Relaxed structures from a DFT study of the aqueous cleavage of the Si-N bond of Si(NH2)(OH)2-N(SiH3)2 (a cluster model of silicon nitride) by HF with H3O⁺; 3 further explicit waters, its parts already together

They can include metastable forms and fragments. Learned potentials proposed many of the starting structures.

The reactants' complex (1 F, 20 H, 2 N, 6 O and 3 Si atoms, charge +1, singlet), relaxed in B3LYP-D4 in a continuum of water:
32
pbc="F F F"
N 0.283 -0.827 -0.92
Si -0.163 0.891 -0.435
O 0.365 1.059 1.079
O -1.765 0.976 -0.647
N 0.685 1.961 -1.442
Si 0.191 2.254 -3.103
Si 2.05 2.868 -0.799
F -0.871 -0.223 2.917
O 2.313 -1.719 0.954
O 0.08 -2.325 2.24
O -2.962 -0.472 1.287
O -1.632 -2.631 0.295
H 1.17 -1.129 -0.47
H -0.433 -1.521 -0.617
H -0.097 0.604 1.845
H -2.339 0.483 0.001
H -0.743 1.172 -3.493
H -0.483 3.567 -3.238
H 1.379 2.233 -3.987
H 3.092 1.952 -0.28
H 2.593 3.655 -1.931
H 1.63 3.793 0.279
H -0.322 -1.395 2.601
H 2.827 -1.005 1.367
H 0.393 -0.951 -1.934
H 2.942 -2.448 0.824
H -0.553 -2.595 1.499
H 0.963 -2.123 1.801
H -2.333 -0.342 2.04
H -3.854 -0.308 1.63
H -2.331 -2.002 0.597
H -2.076 -3.454 0.039

The products' complex (1 F, 20 H, 2 N, 6 O and 3 Si atoms, charge +1, singlet), relaxed in B3LYP-D4 in a continuum of water:
32
pbc="F F F"
N 2.987 -0.462 0.383
Si 1.529 0.15 1.551
O 2.721 0.776 2.528
O 0.888 1.071 0.323
N -1.779 0.761 -0.14
Si -2.428 2.275 -0.918
Si -2.679 -0.009 1.245
F 0.268 0.631 2.59
O 1.342 0.587 -2.276
O 0.349 -2.898 -0.591
O 1.1 -1.47 1.656
O -0.896 -1.024 -2.072
H 2.655 -0.968 -0.445
H 3.564 0.313 0.042
H -0.776 0.96 0.157
H 1.178 0.946 -0.619
H -2.511 3.286 0.154
H -3.755 1.931 -1.464
H -1.459 2.64 -1.968
H -2.757 1.003 2.314
H -1.919 -1.21 1.63
H -4.014 -0.343 0.711
H 3.618 -1.097 0.881
H 0.525 0.044 -2.379
H -0.469 -1.775 -1.578
H 1.201 1.368 -2.833
H 0.666 -2.417 0.21
H 1.15 -3.252 -1.006
H 0.359 -1.644 2.257
H -1.622 0.038 -0.898
H -1.432 -1.423 -2.773
H 2.397 1.213 3.329

An intermediate (1 F, 20 H, 2 N, 6 O and 3 Si atoms, charge +1, singlet), relaxed in B3LYP-D4 in a continuum of water:
32
pbc="F F F"
N -1.121 1.047 -1.238
Si -0.489 0.193 0.41
O 0.862 1.173 0.216
O -0.712 -1.253 -0.408
N -1.777 0.786 1.414
Si -3.451 0.9 0.948
Si -1.415 1.155 3.086
F 0.301 -0.635 1.724
O 2.758 -1.379 -1.72
O 0.492 -1.945 -2.756
O 2.542 1.159 -1.934
O 2.551 -1.992 0.788
H -1.25 2.059 -1.134
H -0.425 0.925 -1.982
H 1.522 1.08 0.92
H -0.517 -2.042 0.12
H -3.84 2.288 0.584
H -3.699 0.027 -0.225
H -4.309 0.46 2.075
H -1.472 -0.032 3.974
H -2.45 2.115 3.551
H -0.085 1.795 3.208
H -1.994 0.661 -1.61
H 2.761 -0.353 -1.81
H -0.071 -1.727 -1.973
H 2.688 -1.602 -0.725
H 0.32 -2.879 -2.954
H 1.88 -1.685 -2.166
H 3.332 1.684 -1.735
H 1.922 1.307 -1.178
H 1.809 -1.527 1.227
H 3.34 -1.765 1.304

An intermediate (1 F, 20 H, 2 N, 6 O and 3 Si atoms, charge +1, singlet), relaxed in B3LYP-D4 in a continuum of water:
32
pbc="F F F"
N -1.607 -1.527 -2.031
Si -0.963 -0.599 -0.457
O 0.571 -1.163 -0.637
O -1.47 0.803 -1.112
N -0.403 0.188 1.27
Si 0.768 -0.881 2.158
Si -1.777 0.724 2.324
F -2.038 -1.493 0.402
O 2.586 0.741 -1.098
O -1.073 3.233 -0.066
O 1.207 -2.994 -2.457
O 1.399 2.415 0.685
H -1.132 -1.216 -2.885
H -1.487 -2.545 -1.983
H 1.87 -2.664 -3.086
H -1.329 1.7 -0.704
H 0.317 -2.278 2.042
H 0.695 -0.454 3.577
H 2.128 -0.655 1.645
H -1.28 1.846 3.147
H -2.138 -0.428 3.174
H -2.907 1.141 1.475
H -2.607 -1.357 -2.178
H 1.944 0.013 -0.941
H 3.441 0.388 -0.81
H 0.162 1.036 1.042
H -0.121 3.155 0.177
H -1.116 3.918 -0.75
H 1.62 -3.772 -2.05
H 0.802 -1.849 -1.323
H 1.992 2.687 1.401
H 1.948 1.887 0.049

An intermediate (1 F, 20 H, 2 N, 6 O and 3 Si atoms, charge +1, singlet), relaxed in B3LYP-D4 in a continuum of water:
32
pbc="F F F"
N -1.6 -1.529 -2.031
Si -0.962 -0.596 -0.457
O 0.57 -1.171 -0.623
O -1.453 0.806 -1.122
N -0.41 0.195 1.271
Si 0.755 -0.875 2.169
Si -1.787 0.738 2.316
F -2.051 -1.478 0.398
O 2.584 0.728 -1.099
O -1.055 3.238 -0.082
O 1.196 -3.051 -2.398
O 1.407 2.404 0.687
H -1.119 -1.223 -2.883
H -1.483 -2.546 -1.977
H 1.678 -2.692 -3.16
H -1.312 1.704 -0.718
H 0.299 -2.272 2.057
H 0.677 -0.442 3.585
H 2.118 -0.656 1.661
H -1.289 1.859 3.14
H -2.159 -0.41 3.166
H -2.909 1.161 1.459
H -2.599 -1.356 -2.185
H 1.943 0.001 -0.939
H 3.442 0.375 -0.817
H 0.161 1.04 1.044
H -0.105 3.157 0.168
H -1.089 3.921 -0.769
H 1.796 -3.711 -2.016
H 0.799 -1.87 -1.297
H 2.001 2.675 1.403
H 1.953 1.875 0.05
